Relaxed structures from a DFT study of the aqueous cleavage of the B-O bond of BF2-OSi(OH)3 (a cluster model of borosilicate glass) by OH⁻; 3 further explicit waters

They can include metastable forms and fragments. Learned potentials proposed many of the starting structures.

The reactants' complex (1 B, 2 F, 10 H, 8 O and 1 Si atoms, charge -1, singlet), relaxed in B3LYP-D4 in a continuum of water:
22
pbc="F F F"
O 0.35 -2.36 0.537
Si 0.62 -0.781 0.182
O 2.08 -0.467 0.86
O -0.545 0.229 0.538
O 0.864 -0.791 -1.505
B 1.152 0.142 -2.401
F 1.198 -0.147 -3.713
F 1.421 1.421 -2.089
O -3.006 -0.545 0.117
O -2.188 -3.134 -0.116
O -0.02 2.753 0.937
O 2.623 2.185 1.177
H -3.503 -0.389 0.933
H 2.321 0.485 1
H -0.261 1.787 0.752
H -0.227 3.231 0.12
H -2.272 -3.395 -1.046
H -0.542 -2.712 0.289
H 2.915 2.412 2.073
H -2.071 -0.206 0.302
H -2.594 -2.229 -0.064
H 1.685 2.511 1.118

The products' complex (1 B, 2 F, 10 H, 8 O and 1 Si atoms, charge -1, singlet), relaxed in B3LYP-D4 in a continuum of water:
22
pbc="F F F"
O -0.803 3.14 1.361
Si -0.747 1.663 0.652
O -0.884 1.999 -0.94
O 0.688 0.925 0.962
O -1.972 0.754 1.234
B -0.437 -2.398 0.349
F -0.24 -2.207 -1.082
F -0.372 -3.813 0.545
O 0.592 -1.715 1.107
O 2.645 0.921 -1.005
O -1.717 -1.86 0.76
O 0.383 0.146 -2.443
H -0.838 3.18 2.328
H -0.476 1.337 -1.561
H 0.673 -0.074 1.052
H 1.469 -2.085 0.93
H 2.952 1.815 -1.22
H 2.029 1.036 -0.245
H -1.923 -0.228 1.064
H -2.443 -2.217 0.23
H 1.269 0.376 -2.077
H 0.151 -0.695 -2

An intermediate (1 B, 2 F, 10 H, 8 O and 1 Si atoms, charge -1, singlet), relaxed in B3LYP-D4 in a continuum of water:
22
pbc="F F F"
O 1.55 -1.261 1.265
Si 1.826 0.17 0.509
O 3.45 0.348 0.339
O 1.286 1.429 1.412
O 1.165 0.228 -0.96
B 0.59 -0.699 -1.9
F 1.344 -1.918 -1.966
F 0.629 -0.123 -3.212
O -0.799 -0.989 -1.523
O -1.154 -1.605 1.158
O -2.239 1.248 -0.888
O -1.422 1.168 1.691
H -1.231 -1.576 -2.161
H 3.991 0.407 1.14
H 0.313 1.434 1.589
H -1.877 1.989 -1.395
H -1.13 -1.471 0.181
H 0.593 -1.51 1.333
H -1.784 1.315 0.777
H -1.726 0.455 -1.189
H -1.396 -0.722 1.507
H -1.978 1.684 2.293

An intermediate (1 B, 2 F, 10 H, 8 O and 1 Si atoms, charge -1, singlet), relaxed in B3LYP-D4 in a continuum of water:
22
pbc="F F F"
O 0.473 1.386 -0.913
Si 1.215 0.013 -0.719
O 1.421 -0.955 -2.032
O 2.684 0.208 -0.011
O 0.309 -0.987 0.363
B -0.819 -1.983 -0.048
F -1.828 -1.797 0.921
F -0.276 -3.275 0.075
O -1.232 -1.744 -1.383
O -0.24 2.528 1.373
O 0.056 0.159 2.62
O -2.067 0.907 -1.575
H 0.048 2.162 0.482
H 0.595 -1.401 -2.301
H 3.228 -0.58 0.134
H 0.206 -0.598 1.318
H 0.413 3.208 1.595
H -1.671 -0.869 -1.488
H -0.041 1.101 2.304
H 0.877 0.14 3.137
H -1.124 1.178 -1.369
H -2.225 1.201 -2.484

An intermediate (1 B, 2 F, 10 H, 8 O and 1 Si atoms, charge -1, singlet), relaxed in B3LYP-D4 in a continuum of water:
22
pbc="F F F"
O 1.355 1.215 -1.441
Si 0.756 1.281 0.059
O -0.556 2.208 0.258
O 1.977 1.873 0.97
O 0.433 -0.275 0.616
B -0.633 -1.378 -0.022
F -1.383 -1.742 1.136
F 0.233 -2.47 -0.331
O -1.319 -0.822 -1.053
O 0.012 -0.277 -3.141
O -2.843 1.109 -0.435
O 1.696 -1.088 2.715
H 0.899 0.661 -2.145
H -1.469 1.851 0.032
H 1.775 2.23 1.847
H 0.939 -0.61 1.434
H 0.506 -1.061 -3.422
H -0.558 -0.578 -2.331
H -2.297 0.264 -0.682
H -3.389 0.857 0.325
H 2.598 -1.381 2.505
H 1.266 -1.866 3.106
